Relaxed surfaces of BNb2 (P42/mnm)

Miller indices refer to the conventional cell with roughly a = 5.3 Å, c = 3.3 Å. A slab's termination, or an adsorbate's site, needn't be the most stable one. Unless it was free, the lattice is the bulk crystal's, which may come from another functional.

A (310) slab (28 B and 56 Nb atoms), relaxed in r2SCAN with the first 32 atoms held:
84
Lattice="6.5918 0 0 0 16.697 0 0 0 26.4679" pbc="T T F"
Nb 0 0.682 11.035
Nb 3.296 0.682 11.035
Nb 1.648 14.722 11.412
Nb 4.944 14.722 11.412
Nb 1.648 6.984 11.717
Nb 4.944 6.984 11.717
Nb 0 4.327 12.094
Nb 3.296 4.327 12.094
B 1.648 0 12.399
B 4.944 0 12.399
B 0 8.348 12.399
B 3.296 8.348 12.399
Nb 0 12.37 12.705
Nb 3.296 12.37 12.705
Nb 1.648 9.713 13.081
Nb 4.944 9.713 13.081
Nb 1.648 1.975 13.387
Nb 4.944 1.975 13.387
Nb 0 16.015 13.763
Nb 3.296 16.015 13.763
B 0 3.339 14.069
B 3.296 3.339 14.069
B 1.648 11.688 14.069
B 4.944 11.688 14.069
Nb 0 7.361 14.374
Nb 3.296 7.361 14.374
Nb 1.648 4.704 14.751
Nb 4.944 4.704 14.751
Nb 1.648 13.663 15.056
Nb 4.944 13.663 15.056
Nb 0 11.006 15.433
Nb 3.296 11.006 15.433
Nb 0.12 11.094 7.873
Nb 3.196 11.169 7.895
B 1.632 12.813 7.95
Nb 1.494 7.883 8.543
Nb 5.076 7.929 8.555
Nb 4.944 16.69 8.635
Nb 1.639 16.608 8.714
B 3.292 1.484 8.842
Nb 0.024 14.183 8.779
Nb 3.252 14.19 8.78
B 0.001 1.489 8.852
B 4.938 10.087 8.887
B 1.666 10.004 8.993
Nb 0.003 5.492 9.359
Nb 3.285 5.953 9.485
Nb 1.646 2.776 9.824
Nb 4.942 2.774 9.835
Nb 4.918 12.038 10.039
B 6.586 7.49 10.136
Nb 1.676 11.955 10.23
Nb 3.311 9.347 10.396
Nb 6.578 9.633 10.527
B 4.906 4.896 10.647
B 1.68 4.89 10.655
B 0 13.385 10.774
B 3.292 13.403 10.786
B 3.296 15 15.694
B 6.588 14.982 15.682
B 1.61 6.792 15.821
B 4.976 6.798 15.813
Nb 3.282 2.055 15.941
Nb 0.016 2.341 16.072
Nb 4.972 16.43 16.238
B 3.29 4.198 16.332
Nb 1.622 16.347 16.429
Nb 1.647 8.914 16.633
Nb 4.942 8.912 16.644
Nb 6.58 5.734 16.983
Nb 3.299 6.196 17.109
B 4.962 1.684 17.475
B 1.642 1.601 17.581
B 3.297 10.199 17.616
B 6.588 10.204 17.626
Nb 3.32 14.202 17.689
Nb 6.548 14.195 17.688
Nb 1.648 11.695 17.833
Nb 4.934 11.777 17.754
Nb 1.78 3.759 17.913
Nb 4.79 3.805 17.924
B 4.927 15.572 18.518
Nb 6.492 0.519 18.573
Nb 3.415 0.594 18.595

A (310) slab (14 B and 28 Nb atoms), relaxed in r2SCAN with the first 16 atoms held:
42
Lattice="3.2959 0 0 0 16.697 0 0 0 26.1625" pbc="T T F"
Nb 0 4.327 11.106
B 1.648 0 11.412
B 0 8.348 11.412
Nb 0 12.37 11.717
Nb 1.648 9.713 12.094
Nb 1.648 1.975 12.399
Nb 0 16.015 12.776
B 0 3.339 13.081
B 1.648 11.688 13.081
Nb 0 7.361 13.387
Nb 1.648 4.704 13.763
Nb 1.648 13.663 14.069
Nb 0 11.006 14.445
B 1.648 6.679 14.751
B 0 15.027 14.751
Nb 0 2.352 15.056
Nb 1.648 0.135 7.696
B 0 1.683 7.897
Nb 0 14.757 7.856
Nb 0 5.928 8.638
Nb 1.648 2.93 8.836
Nb 1.648 12.391 8.754
Nb 0 9.614 9.635
B 1.648 4.988 9.691
B 0 13.505 9.702
Nb 0 0.769 10.062
B 1.648 10.968 10.339
Nb 1.648 14.833 10.359
Nb 1.648 6.95 10.804
Nb 1.648 16.426 15.358
Nb 1.648 8.543 15.804
B 1.648 12.408 15.823
Nb 0 5.91 16.1
B 1.648 1.691 16.471
B 0 9.871 16.461
Nb 0 13.761 16.528
Nb 1.648 3.749 17.327
Nb 1.648 10.985 17.409
Nb 0 0.751 17.524
B 0 4.996 18.265
Nb 0 8.619 18.307
Nb 1.648 6.544 18.466

A (210) slab (20 B and 40 Nb atoms), relaxed in r2SCAN with the first 22 atoms held:
60
Lattice="6.5918 0 0 0 11.8066 0 0 0 26.5866" pbc="T T F"
Nb 0 5.421 11.198
Nb 3.296 5.421 11.198
Nb 1.648 10.892 11.414
Nb 4.944 10.892 11.414
B 1.648 1.181 12.113
B 4.944 1.181 12.113
Nb 1.648 3.276 12.811
Nb 4.944 3.276 12.811
Nb 0 8.747 13.027
Nb 3.296 8.747 13.027
B 0 4.723 13.293
B 3.296 4.723 13.293
Nb 0 0.698 13.56
Nb 3.296 0.698 13.56
Nb 1.648 6.17 13.776
Nb 4.944 6.17 13.776
B 1.648 8.265 14.474
B 4.944 8.265 14.474
Nb 1.648 10.36 15.172
Nb 4.944 10.36 15.172
Nb 0 4.024 15.388
Nb 3.296 4.024 15.388
B 1.648 8.41 8.281
B 0.001 2.179 8.396
B 3.295 2.179 8.396
Nb 0.088 6.722 8.447
Nb 3.208 6.722 8.447
Nb 4.944 0.65 8.508
Nb 1.648 0.593 8.565
Nb 0.048 9.896 8.866
Nb 3.248 9.896 8.866
Nb 1.648 3.633 9.102
Nb 4.944 3.645 9.104
B 4.944 5.865 9.622
B 1.648 5.809 9.703
Nb 4.944 7.957 10.512
Nb 0 1.836 10.705
Nb 3.296 1.836 10.705
Nb 1.648 7.921 10.665
B 0.001 9.464 10.961
B 3.295 9.464 10.961
B 3.297 11.788 15.626
B 6.591 11.788 15.626
Nb 4.944 1.524 15.921
Nb 0 7.609 15.881
Nb 3.296 7.609 15.881
Nb 1.648 1.488 16.074
B 4.944 3.636 16.883
B 1.648 3.58 16.965
Nb 1.648 5.8 17.482
Nb 4.944 5.812 17.485
Nb 3.344 11.356 17.721
Nb 6.544 11.356 17.721
Nb 4.944 8.852 18.021
Nb 3.384 2.723 18.139
Nb 6.504 2.723 18.139
Nb 1.648 8.795 18.079
B 3.297 7.266 18.19
B 6.591 7.266 18.19
B 4.944 1.035 18.306

A (110) slab (8 B and 16 Nb atoms), relaxed in r2SCAN with the first 10 atoms held:
24
Lattice="3.2959 0 0 0 7.4671 0 0 0 29.0313" pbc="T T F"
B 0 0 12.649
Nb 1.648 1.525 12.649
B 1.648 3.734 12.649
Nb 1.648 5.942 12.649
Nb 0 3.734 14.174
Nb 0 0 14.857
B 1.648 0 16.382
Nb 1.648 2.208 16.382
B 0 3.734 16.382
Nb 1.648 5.259 16.382
Nb 0 0 7.571
B 0 3.734 8.72
B 1.648 0 8.931
Nb 1.648 2.227 9.064
Nb 1.648 5.241 9.064
Nb 0 0 10.464
Nb 0 3.734 11.075
Nb 0 0 17.956
Nb 0 3.734 18.568
Nb 1.648 1.507 19.967
Nb 1.648 5.96 19.967
B 1.648 3.734 20.1
B 0 0 20.311
Nb 0 3.734 21.46

A (100) slab (12 B and 24 Nb atoms), relaxed in r2SCAN with the first 14 atoms held:
36
Lattice="6.2243 0 0 2.7338 5.5918 0 0 0 30.6202" pbc="T T F"
B 0 0 12.67
B 4.479 2.796 12.67
Nb 6.267 1.969 13.749
Nb 4.521 4.765 13.749
Nb 3.154 1.969 14.232
Nb 7.634 4.765 14.232
B 3.112 0 15.31
B 1.367 2.796 15.31
Nb 1.325 0.827 16.389
Nb 5.804 3.623 16.389
Nb 4.437 0.827 16.872
Nb 2.692 3.623 16.872
B 0 0 17.95
B 4.479 2.796 17.95
B 0.783 0.489 8.379
Nb 2.731 1.705 8.705
Nb 5.739 2.145 8.804
Nb 4.448 4.214 8.804
Nb 7.81 4.875 9.077
B 7.538 2.824 9.96
B 5.848 5.531 9.96
Nb 1.228 0.766 10.988
Nb 5.96 3.72 11.313
Nb 4.409 0.87 11.566
Nb 2.719 3.579 11.566
Nb 6.294 1.925 19.054
Nb 4.494 4.809 19.054
Nb 7.478 4.668 19.307
Nb 3.251 2.03 19.632
B 7.589 2.857 20.66
B 5.9 5.563 20.66
Nb 5.627 3.513 21.543
Nb 4.964 0.651 21.816
Nb 2.765 4.174 21.816
Nb 1.748 1.091 21.916
B 3.696 2.307 22.241
